Relaxed structures from a DFT study of an adlayer of atomic C on Si-terminated CoSi2(111)

They can include metastable forms and reference structures, such as a clean host or a free molecule. Learned potentials proposed many of the starting structures, and made any amorphous part.

A slab (C6Co36Si72), relaxed in rev-vdW-DF2 with the first 54 atoms held:
114
Lattice="11.3475 0 0 -5.6737 9.8272 0 0 0 25" pbc="T T F"
Si 0 2.184 6
Si 3.783 2.184 6
Si 7.565 2.184 6
Si -1.891 5.46 6
Si 1.891 5.46 6
Si 5.674 5.46 6
Si -3.782 8.735 6
Si 0 8.735 6
Si 3.783 8.735 6
Co 1.891 1.092 6.772
Co 5.674 1.092 6.772
Co 9.456 1.092 6.772
Co 0 4.368 6.772
Co 3.783 4.368 6.772
Co 7.565 4.368 6.772
Co -1.891 7.643 6.772
Co 1.891 7.643 6.772
Co 5.674 7.643 6.772
Si 0 0 7.544
Si 3.783 0 7.544
Si 7.565 0 7.544
Si -1.891 3.276 7.544
Si 1.891 3.276 7.544
Si 5.674 3.276 7.544
Si -3.783 6.552 7.544
Si 0 6.552 7.544
Si 3.783 6.552 7.544
Si 1.891 1.092 9.088
Si 5.674 1.092 9.088
Si 9.456 1.092 9.088
Si 0 4.368 9.088
Si 3.783 4.368 9.088
Si 7.565 4.368 9.088
Si -1.891 7.643 9.088
Si 1.891 7.643 9.088
Si 5.674 7.643 9.088
Co 0 0 9.861
Co 3.783 0 9.861
Co 7.565 0 9.861
Co -1.891 3.276 9.861
Co 1.891 3.276 9.861
Co 5.674 3.276 9.861
Co -3.783 6.552 9.861
Co 0 6.552 9.861
Co 3.783 6.552 9.861
Si 0 2.184 10.633
Si 3.783 2.184 10.633
Si 7.565 2.184 10.633
Si -1.891 5.46 10.633
Si 1.891 5.46 10.633
Si 5.674 5.46 10.633
Si -3.782 8.735 10.633
Si 0 8.735 10.633
Si 3.783 8.735 10.633
Si 3.774 0.006 12.168
Si -1.864 3.254 12.18
Si 1.884 3.26 12.174
Si 5.706 3.253 12.166
Si 3.798 6.539 12.158
Si -3.742 6.576 12.175
Si -0.011 6.556 12.162
Si 1.883 9.799 12.172
Si 5.668 9.812 12.175
Co 5.734 5.463 12.927
Co 7.59 2.145 12.962
Co 0.011 2.16 13
Co 3.782 2.182 12.965
Co -1.867 5.444 12.958
Co 1.882 5.459 12.956
Co -0.04 8.745 12.963
Co 3.759 8.687 12.99
Co -3.774 8.758 12.981
Si 3.834 4.402 13.6
Si 9.476 1.047 13.72
Si 5.666 1.102 13.717
Si 7.607 4.325 13.675
Si 0.012 4.351 13.734
Si -1.914 7.625 13.743
Si 1.803 7.633 13.708
Si 5.685 7.654 13.69
Si 1.903 1.105 13.762
Si 7.643 2.098 15.233
Si 3.715 2.436 15.188
Si -1.885 5.4 15.241
Si 2.007 5.526 15.168
Si 5.832 5.514 15.181
Si 3.536 8.7 15.205
Si -0.031 2.124 15.282
Si -3.798 8.803 15.268
Si -0.107 8.798 15.253
Co 3.904 4.612 15.892
Co 5.658 1.256 16.03
Co 7.566 4.256 16.038
Co 5.648 7.68 16.013
Co 9.47 0.969 16.121
Co 0.049 4.306 16.082
Co -1.984 7.625 16.099
Co 1.679 7.635 16.095
Co 1.966 1.302 16.18
C 6.347 2.99 16.529
C 4.478 6.232 16.456
C 1.266 2.982 16.577
Si 7.42 0.009 16.706
Si 9.464 3.198 16.718
Si 7.537 6.46 16.659
C 1.23 5.881 16.938
C 4.461 9.074 16.936
Si -1.899 9.588 16.926
Si 0.357 0.106 16.997
C 3.849 1.531 16.983
Si -0.467 6.449 17.056
Si 4.694 3.131 17.434
Si 2.237 4.365 17.412
Si 3.515 7.538 17.473

A slab (C9Co36Si72), relaxed in rev-vdW-DF2 with the first 54 atoms held:
117
Lattice="11.3475 0 0 -5.6737 9.8272 0 0 0 25" pbc="T T F"
Si 0 2.184 6
Si 3.783 2.184 6
Si 7.565 2.184 6
Si -1.891 5.46 6
Si 1.891 5.46 6
Si 5.674 5.46 6
Si -3.782 8.735 6
Si 0 8.735 6
Si 3.783 8.735 6
Co 1.891 1.092 6.772
Co 5.674 1.092 6.772
Co 9.456 1.092 6.772
Co 0 4.368 6.772
Co 3.783 4.368 6.772
Co 7.565 4.368 6.772
Co -1.891 7.643 6.772
Co 1.891 7.643 6.772
Co 5.674 7.643 6.772
Si 0 0 7.544
Si 3.783 0 7.544
Si 7.565 0 7.544
Si -1.891 3.276 7.544
Si 1.891 3.276 7.544
Si 5.674 3.276 7.544
Si -3.783 6.552 7.544
Si 0 6.552 7.544
Si 3.783 6.552 7.544
Si 1.891 1.092 9.088
Si 5.674 1.092 9.088
Si 9.456 1.092 9.088
Si 0 4.368 9.088
Si 3.783 4.368 9.088
Si 7.565 4.368 9.088
Si -1.891 7.643 9.088
Si 1.891 7.643 9.088
Si 5.674 7.643 9.088
Co 0 0 9.861
Co 3.783 0 9.861
Co 7.565 0 9.861
Co -1.891 3.276 9.861
Co 1.891 3.276 9.861
Co 5.674 3.276 9.861
Co -3.783 6.552 9.861
Co 0 6.552 9.861
Co 3.783 6.552 9.861
Si 0 2.184 10.633
Si 3.783 2.184 10.633
Si 7.565 2.184 10.633
Si -1.891 5.46 10.633
Si 1.891 5.46 10.633
Si 5.674 5.46 10.633
Si -3.782 8.735 10.633
Si 0 8.735 10.633
Si 3.783 8.735 10.633
Si 3.796 0.041 12.182
Si 5.718 3.25 12.182
Si 1.919 3.292 12.168
Si 9.468 3.25 12.174
Si 3.821 6.508 12.162
Si -3.764 6.59 12.164
Si -0.019 6.55 12.177
Si 1.869 9.8 12.18
Si 5.657 9.806 12.16
Co 0.034 2.167 12.931
Co 5.752 5.433 12.943
Co 1.902 5.476 12.946
Co 3.737 8.667 12.934
Co 7.596 2.133 13.009
Co 3.81 2.23 12.981
Co -1.92 5.447 12.964
Co -0.039 8.74 12.991
Co -3.781 8.8 12.955
Si 5.678 7.644 13.648
Si 9.523 1 13.71
Si 0.004 4.364 13.662
Si 3.82 4.432 13.743
Si 5.668 1.103 13.753
Si 1.944 1.165 13.766
Si 7.599 4.3 13.793
Si -1.955 7.64 13.761
Si 1.818 7.626 13.789
Si 0.07 2.09 15.201
Si 7.889 2.155 15.241
Si -1.979 5.434 15.245
Si 5.794 5.407 15.192
Si 1.977 5.531 15.23
Si 3.609 8.649 15.205
Si -3.734 8.876 15.227
Si 3.786 2.377 15.297
Si -0.113 8.541 15.254
Co 0.02 4.342 15.868
Co 5.664 7.678 15.862
Co 5.581 1.054 16.024
Co 9.631 0.861 16.064
Co 3.898 4.538 16.105
Co -2.071 7.593 16.12
Co 1.99 1.204 16.192
Co 7.656 4.248 16.238
Co 1.716 7.573 16.205
C 3.744 0.826 16.559
C 6.93 2.327 16.946
Si 5.528 3.435 16.896
C 0.87 2.789 16.993
C -1.734 4.363 17.034
C 0.928 5.824 17.035
C 4.913 6.144 17
C -3.905 7.794 16.979
C 0.765 9.227 16.988
C 4.724 9.081 17.051
Si 7.758 0.697 17.229
Si -1.01 2.656 17.284
Si 1.994 4.261 17.289
Si -0.9 6.054 17.318
Si 6.807 6.073 17.311
Si 3.701 7.506 17.339
Si -1.092 9.147 17.441
Si -4.814 9.431 17.354

A slab (C9Co36Si72), relaxed in rev-vdW-DF2 with the first 54 atoms held:
117
Lattice="11.3475 0 0 -5.6737 9.8272 0 0 0 25" pbc="T T F"
Si 0 2.184 6
Si 3.783 2.184 6
Si 7.565 2.184 6
Si -1.891 5.46 6
Si 1.891 5.46 6
Si 5.674 5.46 6
Si -3.782 8.735 6
Si 0 8.735 6
Si 3.783 8.735 6
Co 1.891 1.092 6.772
Co 5.674 1.092 6.772
Co 9.456 1.092 6.772
Co 0 4.368 6.772
Co 3.783 4.368 6.772
Co 7.565 4.368 6.772
Co -1.891 7.643 6.772
Co 1.891 7.643 6.772
Co 5.674 7.643 6.772
Si 0 0 7.544
Si 3.783 0 7.544
Si 7.565 0 7.544
Si -1.891 3.276 7.544
Si 1.891 3.276 7.544
Si 5.674 3.276 7.544
Si -3.783 6.552 7.544
Si 0 6.552 7.544
Si 3.783 6.552 7.544
Si 1.891 1.092 9.088
Si 5.674 1.092 9.088
Si 9.456 1.092 9.088
Si 0 4.368 9.088
Si 3.783 4.368 9.088
Si 7.565 4.368 9.088
Si -1.891 7.643 9.088
Si 1.891 7.643 9.088
Si 5.674 7.643 9.088
Co 0 0 9.861
Co 3.783 0 9.861
Co 7.565 0 9.861
Co -1.891 3.276 9.861
Co 1.891 3.276 9.861
Co 5.674 3.276 9.861
Co -3.783 6.552 9.861
Co 0 6.552 9.861
Co 3.783 6.552 9.861
Si 0 2.184 10.633
Si 3.783 2.184 10.633
Si 7.565 2.184 10.633
Si -1.891 5.46 10.633
Si 1.891 5.46 10.633
Si 5.674 5.46 10.633
Si -3.782 8.735 10.633
Si 0 8.735 10.633
Si 3.783 8.735 10.633
Si 5.664 3.21 12.148
Si -1.853 3.298 12.146
Si 3.774 0.048 12.166
Si 1.901 3.26 12.174
Si 3.816 6.513 12.16
Si 0 6.573 12.171
Si 7.555 6.551 12.179
Si 1.911 9.77 12.156
Si 5.682 9.786 12.154
Co 0.005 2.133 12.943
Co 7.602 2.135 12.898
Co 1.911 5.47 12.941
Co 5.648 5.359 13.007
Co 3.805 8.67 12.976
Co -3.805 8.753 12.981
Co -0.008 8.773 12.983
Co 3.755 2.203 13.065
Co -1.871 5.52 13.123
Si 7.581 4.348 13.525
Si 9.485 1.011 13.64
Si 0.024 4.327 13.589
Si 5.69 1.135 13.663
Si 5.669 7.546 13.713
Si 1.85 7.645 13.711
Si -1.903 7.798 13.7
Si 1.888 1.091 13.787
Si 3.738 4.381 13.769
Si 7.895 2.311 15.073
Si -0.028 2.118 15.202
Si 1.809 5.349 15.182
Si -3.926 8.71 15.232
Si 3.71 8.722 15.211
Si 5.923 5.114 15.288
Si -1.42 6.092 15.337
Si 0.041 8.982 15.318
Si 3.752 2.346 15.414
Co 8.484 4.411 15.615
Co -0.144 4.319 15.847
Co 5.734 1.451 15.899
Co 1.785 7.684 16.026
Co 9.446 0.995 16.072
C -1.586 2.924 16.076
Co 5.855 7.27 16.052
Co 1.743 1.111 16.229
C 5.317 3.555 16.292
Co -1.913 8.068 16.284
Co 3.548 4.425 16.39
C -0.207 7.213 16.508
C -2.865 9.55 16.593
C 7.515 1.621 16.826
Si -3.501 6.354 16.801
Si 5.569 9.706 16.92
Si 1.599 3.228 17.02
C 2.442 5.918 17.024
Si 3.871 7.011 17.01
Si 1.997 9.644 17.075
Si 6.932 3.363 17.184
Si 4.38 0.364 17.339
Si 0.655 5.889 17.474
Si -1.578 3.785 17.714
C 8.134 4.686 17.688
C 5.18 8.078 17.655
C 0.191 4.199 17.944

A slab (C9Co36Si72), relaxed in rev-vdW-DF2 with the first 54 atoms held:
117
Lattice="11.3475 0 0 -5.6737 9.8272 0 0 0 25" pbc="T T F"
Si 0 2.184 6
Si 3.783 2.184 6
Si 7.565 2.184 6
Si -1.891 5.46 6
Si 1.891 5.46 6
Si 5.674 5.46 6
Si -3.782 8.735 6
Si 0 8.735 6
Si 3.783 8.735 6
Co 1.891 1.092 6.772
Co 5.674 1.092 6.772
Co 9.456 1.092 6.772
Co 0 4.368 6.772
Co 3.783 4.368 6.772
Co 7.565 4.368 6.772
Co -1.891 7.643 6.772
Co 1.891 7.643 6.772
Co 5.674 7.643 6.772
Si 0 0 7.544
Si 3.783 0 7.544
Si 7.565 0 7.544
Si -1.891 3.276 7.544
Si 1.891 3.276 7.544
Si 5.674 3.276 7.544
Si -3.783 6.552 7.544
Si 0 6.552 7.544
Si 3.783 6.552 7.544
Si 1.891 1.092 9.088
Si 5.674 1.092 9.088
Si 9.456 1.092 9.088
Si 0 4.368 9.088
Si 3.783 4.368 9.088
Si 7.565 4.368 9.088
Si -1.891 7.643 9.088
Si 1.891 7.643 9.088
Si 5.674 7.643 9.088
Co 0 0 9.861
Co 3.783 0 9.861
Co 7.565 0 9.861
Co -1.891 3.276 9.861
Co 1.891 3.276 9.861
Co 5.674 3.276 9.861
Co -3.783 6.552 9.861
Co 0 6.552 9.861
Co 3.783 6.552 9.861
Si 0 2.184 10.633
Si 3.783 2.184 10.633
Si 7.565 2.184 10.633
Si -1.891 5.46 10.633
Si 1.891 5.46 10.633
Si 5.674 5.46 10.633
Si -3.782 8.735 10.633
Si 0 8.735 10.633
Si 3.783 8.735 10.633
Si 3.743 0.035 12.153
Si 7.604 0.009 12.169
Si 1.847 3.273 12.158
Si 5.726 3.275 12.16
Si 9.444 3.27 12.178
Si 3.808 6.513 12.158
Si 7.559 6.545 12.176
Si 0.01 6.562 12.153
Si -5.644 9.79 12.155
Co -1.88 5.511 12.947
Co 3.801 8.687 12.937
Co -0.012 8.762 12.91
Co -0.007 2.126 12.988
Co 3.733 2.259 12.971
Co 5.713 5.405 13.031
Co 1.862 5.459 12.988
Co -3.771 8.745 12.98
Co 7.619 2.187 13.2
Si 5.628 1.103 13.473
Si 9.527 0.976 13.723
Si -0.046 4.316 13.66
Si 3.738 4.457 13.717
Si 1.837 7.648 13.664
Si 5.7 7.615 13.721
Si -1.869 7.699 13.679
Si 1.921 1.087 13.755
Si 7.677 4.408 13.842
Si 3.737 8.572 15.15
Si 3.958 2.415 15.189
Si 1.73 5.299 15.221
Si -1.688 5.698 15.199
Si 0.083 8.991 15.184
Si 0.038 1.957 15.282
Si 5.691 5.298 15.287
Si -3.72 8.687 15.268
Si 8.146 2.25 15.388
Co 5.989 1.557 15.618
Co -0.235 4.162 15.987
Co 1.736 7.66 15.97
Co 1.982 0.991 16.137
C 5.357 3.65 16.107
Co 5.84 7.41 16.058
Co -1.716 7.841 16.068
Co 9.641 0.687 16.276
C 9.819 2.624 16.386
Co 3.532 4.363 16.355
Co 8.478 4.246 16.47
C -2.279 9.524 16.532
C -0.062 7.313 16.624
Si -3.589 6.428 16.681
Si 7.464 0.102 16.816
C 3.235 2.456 17.019
Si 1.547 3.117 17.035
C 2.438 5.938 17
Si 3.883 7.02 16.968
C 4.527 8.775 17.07
Si -5.257 9.688 17.072
Si 4.422 1.052 17.285
Si 6.648 3.099 17.311
Si 0.656 5.793 17.489
C 6.225 1.269 17.667
Si -1.443 3.509 18.059
C 0.326 4.049 18.064

A slab (C9Co36Si72), relaxed in rev-vdW-DF2 with the first 54 atoms held:
117
Lattice="11.3475 0 0 -5.6737 9.8272 0 0 0 25" pbc="T T F"
Si 0 2.184 6
Si 3.783 2.184 6
Si 7.565 2.184 6
Si -1.891 5.46 6
Si 1.891 5.46 6
Si 5.674 5.46 6
Si -3.782 8.735 6
Si 0 8.735 6
Si 3.783 8.735 6
Co 1.891 1.092 6.772
Co 5.674 1.092 6.772
Co 9.456 1.092 6.772
Co 0 4.368 6.772
Co 3.783 4.368 6.772
Co 7.565 4.368 6.772
Co -1.891 7.643 6.772
Co 1.891 7.643 6.772
Co 5.674 7.643 6.772
Si 0 0 7.544
Si 3.783 0 7.544
Si 7.565 0 7.544
Si -1.891 3.276 7.544
Si 1.891 3.276 7.544
Si 5.674 3.276 7.544
Si -3.783 6.552 7.544
Si 0 6.552 7.544
Si 3.783 6.552 7.544
Si 1.891 1.092 9.088
Si 5.674 1.092 9.088
Si 9.456 1.092 9.088
Si 0 4.368 9.088
Si 3.783 4.368 9.088
Si 7.565 4.368 9.088
Si -1.891 7.643 9.088
Si 1.891 7.643 9.088
Si 5.674 7.643 9.088
Co 0 0 9.861
Co 3.783 0 9.861
Co 7.565 0 9.861
Co -1.891 3.276 9.861
Co 1.891 3.276 9.861
Co 5.674 3.276 9.861
Co -3.783 6.552 9.861
Co 0 6.552 9.861
Co 3.783 6.552 9.861
Si 0 2.184 10.633
Si 3.783 2.184 10.633
Si 7.565 2.184 10.633
Si -1.891 5.46 10.633
Si 1.891 5.46 10.633
Si 5.674 5.46 10.633
Si -3.782 8.735 10.633
Si 0 8.735 10.633
Si 3.783 8.735 10.633
Si 3.78 0.019 12.176
Si 9.467 3.247 12.166
Si 1.919 3.295 12.162
Si 5.718 3.258 12.175
Si -0.017 6.549 12.168
Si 3.84 6.519 12.165
Si -3.772 6.586 12.168
Si 1.874 9.786 12.182
Si 5.658 9.793 12.168
Co 0.028 2.163 12.915
Co 1.913 5.488 12.938
Co 7.592 2.135 12.991
Co 3.814 2.218 12.957
Co -1.916 5.443 12.951
Co 5.754 5.439 12.968
Co -0.048 8.728 13.003
Co 3.752 8.661 12.976
Co -3.799 8.783 13.006
Si 0.01 4.36 13.635
Si 9.516 1.016 13.702
Si 5.67 1.098 13.743
Si 1.936 1.184 13.73
Si 3.824 4.422 13.692
Si 5.679 7.633 13.735
Si 7.605 4.294 13.77
Si -1.954 7.619 13.754
Si 1.817 7.633 13.789
Si 0.04 2.075 15.18
Si 7.822 2.127 15.225
Si -1.96 5.423 15.216
Si 5.848 5.398 15.234
Si 1.932 5.534 15.203
Si 3.563 8.678 15.237
Si -3.66 8.957 15.231
Si 3.793 2.386 15.255
Si -0.136 8.592 15.261
Co 0.024 4.325 15.841
Co 5.575 1.108 16.021
Co 3.862 4.576 16.049
Co 5.61 7.569 16.027
Co 9.582 0.893 16.053
Co 1.986 1.257 16.153
Co 7.665 4.205 16.219
Co -2.074 7.561 16.153
Co 1.667 7.607 16.203
C 4.414 6.246 16.504
C 3.735 0.903 16.568
Si 5.457 3.452 16.917
C -3.937 7.99 16.908
C 6.907 2.414 16.989
C 0.871 2.784 16.984
C -1.687 4.34 17.011
C 0.959 5.833 17.003
C 4.708 9.135 16.98
C 0.737 9.28 17.001
Si 7.514 6.191 17.091
Si 7.71 0.768 17.254
Si -1.005 2.643 17.282
Si 1.991 4.251 17.268
Si -0.86 6.038 17.302
Si -4.852 9.567 17.314
Si -1.126 9.2 17.421
Si 3.592 7.659 17.49

A slab (C11Co36Si72), relaxed in rev-vdW-DF2 with the first 54 atoms held:
119
Lattice="11.3475 0 0 -5.6737 9.8272 0 0 0 25" pbc="T T F"
Si 0 2.184 6
Si 3.783 2.184 6
Si 7.565 2.184 6
Si -1.891 5.46 6
Si 1.891 5.46 6
Si 5.674 5.46 6
Si -3.782 8.735 6
Si 0 8.735 6
Si 3.783 8.735 6
Co 1.891 1.092 6.772
Co 5.674 1.092 6.772
Co 9.456 1.092 6.772
Co 0 4.368 6.772
Co 3.783 4.368 6.772
Co 7.565 4.368 6.772
Co -1.891 7.643 6.772
Co 1.891 7.643 6.772
Co 5.674 7.643 6.772
Si 0 0 7.544
Si 3.783 0 7.544
Si 7.565 0 7.544
Si -1.891 3.276 7.544
Si 1.891 3.276 7.544
Si 5.674 3.276 7.544
Si -3.783 6.552 7.544
Si 0 6.552 7.544
Si 3.783 6.552 7.544
Si 1.891 1.092 9.088
Si 5.674 1.092 9.088
Si 9.456 1.092 9.088
Si 0 4.368 9.088
Si 3.783 4.368 9.088
Si 7.565 4.368 9.088
Si -1.891 7.643 9.088
Si 1.891 7.643 9.088
Si 5.674 7.643 9.088
Co 0 0 9.861
Co 3.783 0 9.861
Co 7.565 0 9.861
Co -1.891 3.276 9.861
Co 1.891 3.276 9.861
Co 5.674 3.276 9.861
Co -3.783 6.552 9.861
Co 0 6.552 9.861
Co 3.783 6.552 9.861
Si 0 2.184 10.633
Si 3.783 2.184 10.633
Si 7.565 2.184 10.633
Si -1.891 5.46 10.633
Si 1.891 5.46 10.633
Si 5.674 5.46 10.633
Si -3.782 8.735 10.633
Si 0 8.735 10.633
Si 3.783 8.735 10.633
Si -1.856 3.272 12.146
Si 3.764 0.056 12.172
Si 1.873 3.225 12.17
Si 5.637 3.198 12.164
Si 3.834 6.537 12.156
Si -3.752 6.564 12.159
Si 0.026 6.585 12.162
Si 1.914 9.775 12.166
Si 5.659 9.792 12.171
Co 7.566 2.119 12.926
Co 5.721 5.391 12.922
Co 1.932 5.451 12.888
Co -0.043 2.122 12.99
Co 3.795 8.679 13.029
Co -3.812 8.751 12.955
Co -0.016 8.8 13
Co 3.717 2.186 13.126
Co -1.825 5.507 13.079
Si 7.642 4.321 13.485
Si 0.063 4.317 13.615
Si 3.799 4.401 13.646
Si 1.849 7.623 13.689
Si 5.677 7.552 13.712
Si -1.933 7.783 13.669
Si 9.444 1.008 13.754
Si 1.84 1.074 13.818
Si 5.653 1.16 13.767
Si 7.718 2.291 15.129
Si 1.909 5.395 15.131
Si 6.229 5.311 15.159
Si -3.943 8.698 15.224
Si -0.124 2.085 15.294
Si -1.374 5.998 15.251
Si 3.649 8.674 15.329
Si -0.048 8.955 15.296
Si 3.792 2.501 15.42
Co 8.442 4.389 15.672
Co -0.03 4.287 15.871
Co 4.25 4.696 15.898
Co 5.813 7.306 16.036
Co 1.743 7.507 15.998
Co 5.654 1.375 16.126
Co 1.624 0.932 16.22
Co 9.289 0.998 16.179
C -0.277 7.252 16.198
Co -2.059 8.007 16.258
C -1.476 2.95 16.364
C 5.432 3.393 16.386
Si -3.569 6.406 16.8
C -2.86 9.481 16.778
C 2.895 5.621 16.897
Si 5.454 9.707 16.898
C 7.523 1.619 16.974
C 2.505 2.487 16.967
Si 1.696 9.623 16.999
Si 7.051 3.395 17.286
Si 1.753 4.159 17.296
Si 3.757 1.141 17.488
C 4.927 8.045 17.458
C 8.157 4.819 17.741
Si 3.329 7.23 17.687
Si -1.466 4.13 17.776
Si 0.39 6.772 17.814
C 0.188 4.907 18.002
C 1.715 8.072 18.064

A slab (C11Co36Si72), relaxed in rev-vdW-DF2 with the first 54 atoms held:
119
Lattice="11.3475 0 0 -5.6737 9.8272 0 0 0 25" pbc="T T F"
Si 0 2.184 6
Si 3.783 2.184 6
Si 7.565 2.184 6
Si -1.891 5.46 6
Si 1.891 5.46 6
Si 5.674 5.46 6
Si -3.782 8.735 6
Si 0 8.735 6
Si 3.783 8.735 6
Co 1.891 1.092 6.772
Co 5.674 1.092 6.772
Co 9.456 1.092 6.772
Co 0 4.368 6.772
Co 3.783 4.368 6.772
Co 7.565 4.368 6.772
Co -1.891 7.643 6.772
Co 1.891 7.643 6.772
Co 5.674 7.643 6.772
Si 0 0 7.544
Si 3.783 0 7.544
Si 7.565 0 7.544
Si -1.891 3.276 7.544
Si 1.891 3.276 7.544
Si 5.674 3.276 7.544
Si -3.783 6.552 7.544
Si 0 6.552 7.544
Si 3.783 6.552 7.544
Si 1.891 1.092 9.088
Si 5.674 1.092 9.088
Si 9.456 1.092 9.088
Si 0 4.368 9.088
Si 3.783 4.368 9.088
Si 7.565 4.368 9.088
Si -1.891 7.643 9.088
Si 1.891 7.643 9.088
Si 5.674 7.643 9.088
Co 0 0 9.861
Co 3.783 0 9.861
Co 7.565 0 9.861
Co -1.891 3.276 9.861
Co 1.891 3.276 9.861
Co 5.674 3.276 9.861
Co -3.783 6.552 9.861
Co 0 6.552 9.861
Co 3.783 6.552 9.861
Si 0 2.184 10.633
Si 3.783 2.184 10.633
Si 7.565 2.184 10.633
Si -1.891 5.46 10.633
Si 1.891 5.46 10.633
Si 5.674 5.46 10.633
Si -3.782 8.735 10.633
Si 0 8.735 10.633
Si 3.783 8.735 10.633
Si -1.843 3.255 12.146
Si 7.512 6.548 12.15
Si 0.013 6.56 12.137
Si 0.015 0.004 12.164
Si 3.721 0.091 12.161
Si 5.64 3.19 12.196
Si 1.948 3.255 12.183
Si 3.827 6.527 12.152
Si 1.927 9.757 12.159
Co 7.616 2.086 12.948
Co 5.679 5.376 12.944
Co 1.908 5.474 12.925
Co -0.049 8.766 12.945
Co 0.06 2.196 13.007
Co -1.916 5.475 13.002
Co -3.852 8.731 13.003
Co 3.831 8.662 13.006
Co 3.73 2.16 13.291
Si 7.582 4.256 13.505
Si -1.962 7.744 13.452
Si 9.515 1.01 13.603
Si 5.726 1.101 13.635
Si 0.004 4.396 13.566
Si 3.764 4.423 13.69
Si 1.89 7.684 13.665
Si 5.668 7.541 13.82
Si 1.835 0.987 13.866
Si 1.733 5.621 15.123
Si -0.187 8.673 15.149
Si 6.203 5.291 15.187
Si -1.869 6.167 15.18
Si 8.002 2.084 15.282
Si 0.224 2.568 15.267
Si -3.9 8.642 15.38
Si 3.635 8.745 15.373
Si 3.42 2.735 15.524
Co 8.307 4.326 15.681
Co 9.966 1.119 15.811
Co 5.279 1.546 15.761
Co -0.349 4.726 15.849
Co 4.139 4.931 15.904
C -0.191 6.806 15.954
Co 1.651 7.7 16.018
C -1.511 3.03 16.18
Co 5.785 7.227 16.154
Co 1.329 0.858 16.338
C 5.111 3.445 16.303
C 1.786 2.783 16.395
Co -1.921 7.851 16.613
C -0.834 9.611 16.707
C 7.061 1.492 16.825
C 2.64 5.701 16.838
Si -3.634 6.351 17.024
Si 5.382 9.476 17.102
Si 3.074 0.02 17.244
Si 6.748 3.292 17.157
Si 1.434 4.339 17.309
Si 0.926 9.604 17.289
C 4.704 7.864 17.523
C 7.924 4.616 17.741
Si 3.028 7.256 17.749
Si -1.674 4.01 17.76
Si -0.134 6.866 17.838
C -0.132 4.972 18.02
C 1.378 8.021 18.124

A slab (C11Co36Si72), relaxed in rev-vdW-DF2 with the first 54 atoms held:
119
Lattice="11.3475 0 0 -5.6737 9.8272 0 0 0 25" pbc="T T F"
Si 0 2.184 6
Si 3.783 2.184 6
Si 7.565 2.184 6
Si -1.891 5.46 6
Si 1.891 5.46 6
Si 5.674 5.46 6
Si -3.782 8.735 6
Si 0 8.735 6
Si 3.783 8.735 6
Co 1.891 1.092 6.772
Co 5.674 1.092 6.772
Co 9.456 1.092 6.772
Co 0 4.368 6.772
Co 3.783 4.368 6.772
Co 7.565 4.368 6.772
Co -1.891 7.643 6.772
Co 1.891 7.643 6.772
Co 5.674 7.643 6.772
Si 0 0 7.544
Si 3.783 0 7.544
Si 7.565 0 7.544
Si -1.891 3.276 7.544
Si 1.891 3.276 7.544
Si 5.674 3.276 7.544
Si -3.783 6.552 7.544
Si 0 6.552 7.544
Si 3.783 6.552 7.544
Si 1.891 1.092 9.088
Si 5.674 1.092 9.088
Si 9.456 1.092 9.088
Si 0 4.368 9.088
Si 3.783 4.368 9.088
Si 7.565 4.368 9.088
Si -1.891 7.643 9.088
Si 1.891 7.643 9.088
Si 5.674 7.643 9.088
Co 0 0 9.861
Co 3.783 0 9.861
Co 7.565 0 9.861
Co -1.891 3.276 9.861
Co 1.891 3.276 9.861
Co 5.674 3.276 9.861
Co -3.783 6.552 9.861
Co 0 6.552 9.861
Co 3.783 6.552 9.861
Si 0 2.184 10.633
Si 3.783 2.184 10.633
Si 7.565 2.184 10.633
Si -1.891 5.46 10.633
Si 1.891 5.46 10.633
Si 5.674 5.46 10.633
Si -3.782 8.735 10.633
Si 0 8.735 10.633
Si 3.783 8.735 10.633
Si 3.772 0.037 12.156
Si 1.872 3.234 12.166
Si 5.659 3.212 12.152
Si -1.868 3.291 12.155
Si 3.831 6.535 12.165
Si -3.763 6.561 12.166
Si 0.028 6.566 12.164
Si 1.915 9.781 12.169
Si 5.658 9.796 12.169
Co 7.578 2.135 12.932
Co 1.941 5.443 12.903
Co 5.706 5.393 12.924
Co -0.044 2.137 12.982
Co 3.743 2.183 13.028
Co 3.798 8.686 13.028
Co -3.807 8.76 12.971
Co -0.012 8.778 12.994
Co -1.841 5.508 13.102
Si 7.6 4.346 13.54
Si 0.056 4.326 13.638
Si 5.67 1.142 13.729
Si 3.815 4.383 13.699
Si 1.861 7.618 13.695
Si 5.681 7.556 13.725
Si -1.929 7.776 13.655
Si 9.452 1.02 13.755
Si 1.851 1.096 13.778
Si 7.696 2.292 15.137
Si 1.915 5.371 15.14
Si 5.998 5.324 15.197
Si -3.898 8.746 15.242
Si -0.103 2.126 15.29
Si 3.754 2.257 15.276
Si -1.429 6.011 15.277
Si 3.665 8.683 15.331
Si -0.044 8.925 15.279
Co 8.396 4.388 15.704
Co -0.041 4.306 15.904
Co 4.085 4.374 16.039
Co 1.75 7.483 16.006
Co 5.677 1.327 16.103
Co 5.826 7.386 16.051
Co 1.74 1.041 16.166
Co 9.32 1.017 16.156
C -0.296 7.246 16.201
C -1.476 2.966 16.384
C 5.465 3.251 16.412
Co -2.074 8.023 16.353
Si -3.612 6.392 16.793
C -2.832 9.544 16.84
C 2.879 5.663 16.901
Si 5.527 9.787 16.872
C 7.567 1.591 16.971
C 2.669 2.651 16.988
Si 1.692 9.608 16.98
Si 7.067 3.356 17.333
Si 1.74 4.227 17.338
C 4.936 8.139 17.449
Si 3.831 1.207 17.513
Si 3.356 7.265 17.681
Si -1.486 4.143 17.802
C 8.129 4.818 17.762
Si 0.375 6.795 17.83
C 0.159 4.934 18.04
C 1.724 8.077 18.058
